Relaxed point defects in Zn2SnSiAs4 (I-4)

Each is one defect in a periodic cell, named by the atoms that it adds and removes. Nearby atoms may have rearranged, and its site needn't be the most stable one. Unless it was free, the lattice is the bulk crystal's, which may come from another functional.

Nb in place of one Sn atom (As24NbSi6Sn5Zn12, charge +1), loosely relaxed in r2SCAN:
48
Lattice="2.8663 -8.599 -5.6779 2.8663 8.599 -5.6779 8.599 -2.8663 5.6779" pbc="T T T"
Zn 5.758 -2.864 -8.512
Zn 5.706 2.844 -8.506
As 7.284 -4.259 -7.167
As 9.955 -1.453 -7.194
As 4.176 4.266 -7.187
As 4.205 -1.381 -7.137
As 7.212 1.325 -7.115
Sn 5.744 -5.751 -5.686
Zn 8.628 -2.834 -5.699
Zn 8.537 2.861 -5.656
Zn 2.889 -2.905 -5.648
Nb 5.708 -0.032 -5.644
As 7.189 -7.293 -4.167
As 4.274 -4.244 -4.154
As 9.989 -4.182 -4.17
As 12.92 -1.558 -4.18
As 7.127 -1.536 -4.206
As 4.366 1.56 -4.238
As 10.018 1.555 -4.192
As 7.186 4.219 -4.164
As 4.271 7.281 -4.18
Si 5.753 -8.631 -2.851
Si 11.437 -2.846 -2.851
Zn 2.878 -0.012 -2.875
Zn 8.611 0.026 -2.859
Zn 8.594 -5.746 -2.844
Si 5.715 -2.9 -2.825
Si 5.753 2.901 -2.817
As 10.183 -7.126 -1.531
As 7.017 -4.371 -1.512
As 4.423 -1.4 -1.516
As 10.113 -1.413 -1.513
As 1.344 1.393 -1.535
As 7.06 1.41 -1.507
As 10.156 4.337 -1.512
Sn 8.627 -8.576 -0.012
Sn 2.856 -2.857 -0.015
Sn 8.575 -2.898 -0.01
Zn 0.013 0.007 -0.008
Zn 5.741 -0.006 0.001
Zn 11.43 0.002 -0.014
Sn 8.607 2.879 -0.004
As 10.06 -4.425 1.491
As 7.159 -1.315 1.493
As 10.071 1.338 1.522
Si 8.6 -5.729 2.839
Zn 5.764 -2.857 2.825
Si 8.621 -0.005 2.835

Nb in place of one Sn atom (As24NbSi6Sn5Zn12, charge -1, atomic moments summing to 1.6 μB), loosely relaxed in r2SCAN:
48
Lattice="2.8663 -8.599 -5.6779 2.8663 8.599 -5.6779 8.599 -2.8663 5.6779" pbc="T T T"
Zn 5.731 -0.005 -11.344
Zn 5.716 -2.839 -8.493
Zn 5.747 2.839 -8.513
As 7.279 -4.234 -7.168
As 4.201 -1.4 -7.163
As 9.926 -1.446 -7.211
As 7.255 1.394 -7.173
As 4.178 4.255 -7.196
Sn 5.737 -5.722 -5.686
Zn 2.906 -2.865 -5.69
Zn 8.589 -2.805 -5.668
Nb 5.732 -0.004 -5.663
Zn 2.866 2.847 -5.66
Zn 8.544 2.831 -5.67
Sn 5.728 5.722 -5.685
As 7.216 -7.286 -4.212
As 4.276 -4.201 -4.16
As 9.977 -4.167 -4.191
As 12.906 -1.551 -4.179
As 7.139 -1.535 -4.177
As 4.318 1.546 -4.192
As 10.008 1.534 -4.178
As 7.179 4.182 -4.158
As 4.286 7.274 -4.174
Si 5.749 -8.571 -2.86
Zn 8.591 -5.735 -2.852
Zn 2.891 0.02 -2.859
Zn 8.604 -0.037 -2.855
Si 5.76 -2.891 -2.819
Si 11.449 -2.885 -2.845
Si 5.698 2.886 -2.82
Si 11.467 2.855 -2.839
As 10.164 -7.128 -1.523
As 7.036 -4.372 -1.481
As 4.422 -1.426 -1.513
As 10.15 -1.418 -1.506
As 1.32 1.397 -1.509
As 7.068 1.419 -1.533
As 10.152 4.317 -1.509
Sn 8.607 -8.592 -0.02
Sn 8.607 -2.893 -0.007
Zn 5.763 -0.007 -0.033
Sn 8.587 2.87 0.009
As 10.071 -4.429 1.509
As 7.157 -1.328 1.496
As 10.068 1.329 1.51
Zn 5.738 -2.875 2.833
Si 8.613 -0.002 2.839

Nb in place of one Sn atom (As24NbSi6Sn5Zn12, charge -3), loosely relaxed in r2SCAN:
48
Lattice="2.8663 -8.599 -5.6779 2.8663 8.599 -5.6779 8.599 -2.8663 5.6779" pbc="T T T"
Zn 5.714 -2.875 -8.522
Zn 5.752 2.837 -8.511
As 7.288 -4.227 -7.195
As 4.219 -1.423 -7.202
As 9.929 -1.42 -7.229
As 4.162 4.226 -7.2
As 7.199 1.4 -7.14
Sn 5.759 -5.694 -5.681
Zn 2.936 -2.848 -5.68
Zn 8.514 -2.711 -5.706
Nb 5.717 -0.041 -5.741
Zn 2.931 2.749 -5.65
Zn 8.532 2.809 -5.661
Sn 5.725 5.695 -5.676
Zn 2.875 8.574 -5.672
As 9.91 -4.08 -4.253
As 7.254 -7.282 -4.247
As 12.907 -1.554 -4.196
As 7.088 -1.461 -4.217
As 4.379 1.427 -4.23
As 10.017 1.508 -4.19
As 4.302 7.262 -4.169
As 4.29 -4.188 -4.14
As 7.177 4.16 -4.13
Si 5.755 -8.525 -2.871
Zn 8.601 -5.692 -2.887
Si 11.426 -2.899 -2.877
Zn 8.615 -0.075 -2.868
Si 5.804 -2.875 -2.801
Zn 2.921 0.022 -2.832
Si 5.684 2.837 -2.816
Si 11.456 2.831 -2.83
Zn 8.602 5.714 -2.831
As 10.19 -7.087 -1.558
As 7.04 -4.406 -1.467
As 4.43 -1.452 -1.493
As 10.166 -1.431 -1.52
As 1.335 1.4 -1.498
As 7.101 1.391 -1.548
As 10.153 4.291 -1.506
Sn 8.64 -8.583 -0.05
Sn 8.626 -2.909 -0.009
Zn 5.794 -0.021 -0.044
Sn 8.57 2.852 0.056
As 10.078 -4.445 1.533
As 7.176 -1.337 1.507
As 10.125 1.259 1.466
Si 8.648 -0.002 2.837

Nb in place of one Sn atom (As24NbSi6Sn5Zn12, charge -2, atomic moments summing to 0.9 μB), loosely relaxed in r2SCAN:
48
Lattice="2.8663 -8.599 -5.6779 2.8663 8.599 -5.6779 8.599 -2.8663 5.6779" pbc="T T T"
Zn 5.733 -0.002 -11.345
Zn 5.698 -2.833 -8.492
As 7.28 -4.208 -7.182
As 4.194 -1.39 -7.167
As 9.928 -1.429 -7.221
As 7.242 1.396 -7.169
As 4.18 4.254 -7.197
Sn 5.751 -5.701 -5.693
Zn 2.933 -2.865 -5.681
Zn 8.573 -2.77 -5.681
Nb 5.723 -0.009 -5.695
Zn 2.898 2.809 -5.666
Zn 8.535 2.825 -5.664
Sn 5.723 5.73 -5.68
As 7.232 -7.28 -4.233
As 9.956 -4.148 -4.22
As 7.125 -1.487 -4.232
As 12.899 -1.542 -4.189
As 4.34 1.495 -4.226
As 10.007 1.528 -4.177
As 7.168 4.178 -4.152
As 4.279 7.276 -4.165
As 4.298 -4.196 -4.148
Si 5.751 -8.545 -2.868
Zn 8.599 -5.727 -2.862
Si 11.437 -2.888 -2.862
Zn 8.601 -0.059 -2.872
Zn 2.904 0.016 -2.858
Zn 2.893 -5.758 -2.838
Si 5.798 -2.873 -2.812
Si 11.464 2.85 -2.836
Si 5.677 2.871 -2.815
As 10.185 -7.116 -1.536
As 7.042 -4.394 -1.472
As 4.426 -1.436 -1.507
As 10.147 -1.422 -1.517
As 1.332 1.399 -1.508
As 7.086 1.411 -1.542
As 10.151 4.314 -1.508
Sn 8.615 -8.58 -0.031
Sn 8.622 -2.91 -0.011
Zn 5.78 -0.009 -0.043
Sn 8.588 2.857 0.019
As 10.078 -4.441 1.519
As 7.172 -1.332 1.491
As 10.099 1.308 1.491
Zn 5.734 -2.874 2.83
Si 8.633 -0.002 2.832

Nb in place of one Sn atom (As24NbSi6Sn5Zn12, atomic moments summing to 0.8 μB), loosely relaxed in r2SCAN:
48
Lattice="2.8663 -8.599 -5.6779 2.8663 8.599 -5.6779 8.599 -2.8663 5.6779" pbc="T T T"
Zn 5.735 0.001 -11.349
Zn 5.74 -2.85 -8.502
Zn 5.723 2.844 -8.516
As 7.282 -4.238 -7.16
As 4.23 -1.363 -7.161
As 9.947 -1.446 -7.204
As 7.227 1.358 -7.178
As 4.173 4.255 -7.194
Sn 5.743 -5.737 -5.686
Zn 2.925 -2.87 -5.674
Zn 8.613 -2.808 -5.683
Zn 8.527 2.835 -5.661
Sn 5.721 5.724 -5.69
Nb 5.738 -0.003 -5.648
As 7.209 -7.292 -4.197
As 4.274 -4.226 -4.16
As 9.979 -4.175 -4.178
As 7.112 -1.546 -4.182
As 12.907 -1.549 -4.182
As 4.345 1.541 -4.193
As 10.004 1.536 -4.182
As 7.182 4.202 -4.161
As 4.281 7.274 -4.181
Si 5.757 -8.602 -2.86
Zn 2.882 -0.001 -2.857
Zn 8.59 -0.01 -2.855
Zn 8.59 -5.744 -2.849
Si 5.728 -2.91 -2.813
Si 11.438 -2.858 -2.846
Si 5.721 2.905 -2.816
Si 11.463 2.859 -2.842
As 10.186 -7.115 -1.527
As 7.021 -4.385 -1.49
As 4.419 -1.423 -1.508
As 10.115 -1.418 -1.504
As 1.329 1.396 -1.516
As 7.061 1.424 -1.52
As 10.154 4.329 -1.514
Sn 8.62 -8.575 -0.019
Sn 8.585 -2.905 -0.002
Zn 5.756 -0.005 -0.023
Zn 11.453 -0.026 0
Sn 8.599 2.877 0
As 10.071 -4.433 1.5
As 7.161 -1.316 1.494
As 10.077 1.332 1.513
Zn 5.752 -2.863 2.825
Si 8.622 -0.001 2.837

Nb in place of one Sn atom (As24NbSi6Sn5Zn12, charge +1), loosely relaxed in HSE06:
48
Lattice="2.8663 -8.599 -5.6779 2.8663 8.599 -5.6779 8.599 -2.8663 5.6779" pbc="T T T"
Zn 5.758 -2.86 -8.499
Zn 5.698 2.845 -8.494
As 7.286 -4.28 -7.167
As 9.95 -1.432 -7.193
As 4.171 4.284 -7.182
As 4.219 -1.337 -7.123
As 7.204 1.298 -7.111
Sn 5.74 -5.746 -5.677
Zn 2.902 -2.905 -5.659
Zn 8.628 -2.835 -5.7
Zn 8.537 2.86 -5.659
Nb 5.713 -0.02 -5.639
As 7.183 -7.299 -4.176
As 9.996 -4.179 -4.159
As 12.919 -1.556 -4.185
As 7.092 -1.529 -4.225
As 4.39 1.545 -4.239
As 10.019 1.555 -4.187
As 7.173 4.221 -4.169
As 4.282 7.28 -4.169
As 4.278 -4.243 -4.144
Si 11.448 -2.842 -2.858
Zn 2.873 -0.019 -2.878
Zn 8.603 0.019 -2.864
Si 5.75 -8.623 -2.85
Zn 8.588 -5.747 -2.842
Si 5.715 -2.897 -2.831
Si 5.757 2.899 -2.824
As 10.18 -7.145 -1.532
As 7.018 -4.348 -1.509
As 4.422 -1.417 -1.521
As 10.11 -1.44 -1.52
As 1.345 1.408 -1.535
As 7.06 1.422 -1.513
As 10.158 4.309 -1.516
Sn 8.624 -8.573 -0.003
Sn 2.857 -2.852 -0.011
Sn 8.574 -2.889 0.001
Zn 0.019 -0.002 -0.013
Zn 5.75 -0.013 -0.003
Zn 11.432 -0.012 -0.02
Sn 8.599 2.887 0.001
As 10.056 -4.431 1.479
As 7.168 -1.317 1.509
As 10.067 1.345 1.515
Si 8.606 -5.731 2.827
Zn 5.758 -2.86 2.835
Si 8.629 0 2.83

Nb in place of one Sn atom (As24NbSi6Sn5Zn12, atomic moments summing to 0.8 μB), loosely relaxed in HSE06:
48
Lattice="2.8663 -8.599 -5.6779 2.8663 8.599 -5.6779 8.599 -2.8663 5.6779" pbc="T T T"
Zn 5.735 -2.844 -8.497
Zn 5.719 2.836 -8.513
As 7.282 -4.257 -7.166
As 9.938 -1.426 -7.199
As 4.239 -1.334 -7.151
As 7.213 1.324 -7.175
As 4.176 4.264 -7.187
Sn 5.741 -5.73 -5.676
Zn 2.926 -2.868 -5.68
Zn 8.598 -2.803 -5.681
Zn 8.524 2.823 -5.665
Sn 5.721 5.734 -5.686
Nb 5.733 0.005 -5.641
As 7.202 -7.293 -4.2
As 4.278 -4.222 -4.152
As 9.988 -4.165 -4.178
As 12.898 -1.554 -4.188
As 7.082 -1.523 -4.191
As 4.371 1.526 -4.188
As 10.018 1.541 -4.177
As 7.169 4.201 -4.167
As 4.293 7.277 -4.172
Si 5.754 -8.594 -2.861
Zn 8.588 -5.737 -2.85
Zn 2.88 -0.003 -2.861
Zn 8.592 -0.012 -2.861
Si 5.737 -2.906 -2.825
Si 11.449 -2.863 -2.848
Si 5.726 2.899 -2.821
As 10.181 -7.133 -1.532
As 7.017 -4.368 -1.484
As 4.423 -1.441 -1.518
As 10.12 -1.441 -1.512
As 1.333 1.414 -1.519
As 7.062 1.431 -1.523
As 10.155 4.307 -1.517
Sn 8.62 -8.571 -0.012
Sn 8.585 -2.895 0.002
Zn 0.009 -0.002 0
Zn 5.759 -0.013 -0.022
Zn 11.462 -0.043 0
Sn 8.595 2.88 0.008
As 10.058 -4.432 1.493
As 7.17 -1.321 1.508
As 10.074 1.332 1.506
Si 8.607 -5.742 2.835
Zn 5.743 -2.863 2.832
Si 8.627 0.004 2.831

Nb in place of one Sn atom (As24NbSi6Sn5Zn12, charge -1, atomic moments summing to 1.6 μB), relaxed in HSE06:
48
Lattice="2.8663 -8.599 -5.6779 2.8663 8.599 -5.6779 8.599 -2.8663 5.6779" pbc="T T T"
Zn 5.737 -0.007 -11.347
Zn 5.704 -2.835 -8.495
Zn 5.754 2.832 -8.506
As 7.273 -4.249 -7.175
As 4.207 -1.375 -7.156
As 9.914 -1.433 -7.206
As 7.249 1.365 -7.166
As 4.183 4.267 -7.194
Sn 5.736 -5.716 -5.676
Zn 2.908 -2.861 -5.698
Zn 8.571 -2.806 -5.666
Nb 5.728 0.002 -5.661
Zn 2.887 2.831 -5.656
Zn 8.55 2.818 -5.675
As 7.206 -7.288 -4.211
As 4.284 -4.195 -4.153
As 9.986 -4.157 -4.191
As 12.9 -1.555 -4.176
As 7.111 -1.518 -4.186
As 4.347 1.529 -4.184
As 10.022 1.533 -4.167
As 7.164 4.179 -4.168
As 4.297 7.277 -4.165
Si 5.746 -8.564 -2.857
Zn 8.59 -5.729 -2.854
Zn 2.89 0.02 -2.86
Zn 8.598 -0.041 -2.86
Si 5.773 -2.891 -2.831
Si 11.459 -2.89 -2.844
Si 5.697 2.885 -2.825
Zn 8.594 5.727 -2.847
As 10.156 -7.148 -1.522
As 7.037 -4.356 -1.475
As 4.428 -1.446 -1.526
As 10.157 -1.433 -1.51
As 1.32 1.418 -1.51
As 7.062 1.428 -1.536
As 10.148 4.301 -1.512
Sn 8.604 -8.596 -0.01
Sn 2.862 -2.865 -0.006
Sn 8.608 -2.881 -0.005
Zn 5.76 -0.013 -0.032
Sn 8.581 2.872 0.015
As 10.06 -4.426 1.503
As 7.167 -1.327 1.504
As 10.062 1.322 1.497
Si 8.609 -5.741 2.837
Si 8.615 0.004 2.833

Nb in place of one Sn atom (As24NbSi6Sn5Zn12, charge -3), loosely relaxed in HSE06:
48
Lattice="2.8663 -8.599 -5.6779 2.8663 8.599 -5.6779 8.599 -2.8663 5.6779" pbc="T T T"
Zn 5.705 -2.864 -8.512
Zn 5.759 2.837 -8.511
As 7.286 -4.225 -7.184
As 4.205 -1.405 -7.206
As 9.923 -1.408 -7.232
As 4.168 4.244 -7.196
As 7.198 1.378 -7.143
Nb 5.706 -0.047 -5.765
Sn 5.761 -5.688 -5.675
Zn 2.935 -2.85 -5.688
Zn 8.514 -2.706 -5.688
Zn 8.531 2.799 -5.664
Sn 5.726 5.704 -5.674
Zn 2.885 8.567 -5.673
Zn 2.951 2.745 -5.637
As 7.245 -7.292 -4.252
As 9.933 -4.089 -4.257
As 12.903 -1.561 -4.197
As 7.058 -1.442 -4.221
As 4.418 1.411 -4.226
As 10.027 1.509 -4.178
As 4.319 7.261 -4.155
As 4.307 -4.176 -4.132
As 7.147 4.15 -4.133
Si 5.753 -8.518 -2.868
Zn 8.606 -5.7 -2.892
Si 11.43 -2.898 -2.881
Zn 8.608 -0.085 -2.869
Si 5.83 -2.876 -2.806
Zn 2.924 0.034 -2.834
Si 5.662 2.839 -2.809
Si 11.467 2.834 -2.836
Zn 8.589 5.705 -2.834
As 7.099 1.408 -1.559
As 10.177 -7.12 -1.549
As 7.052 -4.399 -1.458
As 4.432 -1.476 -1.514
As 10.177 -1.442 -1.516
As 1.33 1.426 -1.497
As 10.15 4.268 -1.507
Zn 5.794 -0.027 -0.059
Sn 8.63 -8.593 -0.035
Sn 8.623 -2.888 -0.008
Sn 8.566 2.85 0.054
As 10.068 -4.433 1.527
As 7.176 -1.337 1.518
As 10.112 1.27 1.459
Si 8.645 0.006 2.827

Nb in place of one Sn atom (As24NbSi6Sn5Zn12, charge -2, atomic moments summing to 0.8 μB), loosely relaxed in HSE06:
48
Lattice="2.8663 -8.599 -5.6779 2.8663 8.599 -5.6779 8.599 -2.8663 5.6779" pbc="T T T"
Zn 5.74 -0.002 -11.347
Zn 5.693 -2.827 -8.492
As 7.28 -4.224 -7.18
As 4.202 -1.372 -7.161
As 9.917 -1.418 -7.225
As 7.232 1.368 -7.154
As 4.185 4.261 -7.198
Sn 5.752 -5.695 -5.679
Zn 2.929 -2.857 -5.693
Zn 8.561 -2.769 -5.674
Nb 5.715 -0.01 -5.691
Zn 2.904 2.804 -5.659
Zn 8.537 2.807 -5.664
Sn 5.721 5.732 -5.678
As 7.227 -7.291 -4.24
As 9.968 -4.148 -4.221
As 7.098 -1.481 -4.229
As 12.892 -1.546 -4.187
As 4.363 1.487 -4.225
As 10.024 1.526 -4.164
As 7.155 4.176 -4.16
As 4.299 7.281 -4.158
As 4.303 -4.182 -4.145
Si 5.746 -8.53 -2.862
Zn 8.593 -5.725 -2.866
Si 11.449 -2.899 -2.863
Zn 8.59 -0.062 -2.876
Zn 2.914 0.021 -2.858
Zn 8.593 5.725 -2.85
Zn 2.908 -5.765 -2.835
Si 5.815 -2.883 -2.82
Si 5.666 2.878 -2.832
Si 11.477 2.853 -2.839
As 7.077 1.439 -1.557
As 10.17 -7.138 -1.533
As 7.043 -4.383 -1.456
As 4.436 -1.464 -1.516
As 10.158 -1.435 -1.524
As 1.336 1.42 -1.507
As 10.15 4.297 -1.511
Zn 5.788 -0.012 -0.053
Sn 8.608 -8.588 -0.024
Sn 8.623 -2.891 -0.015
Sn 8.582 2.862 0.019
As 10.066 -4.427 1.512
As 7.182 -1.333 1.499
As 10.079 1.312 1.487
Si 8.629 0.003 2.83
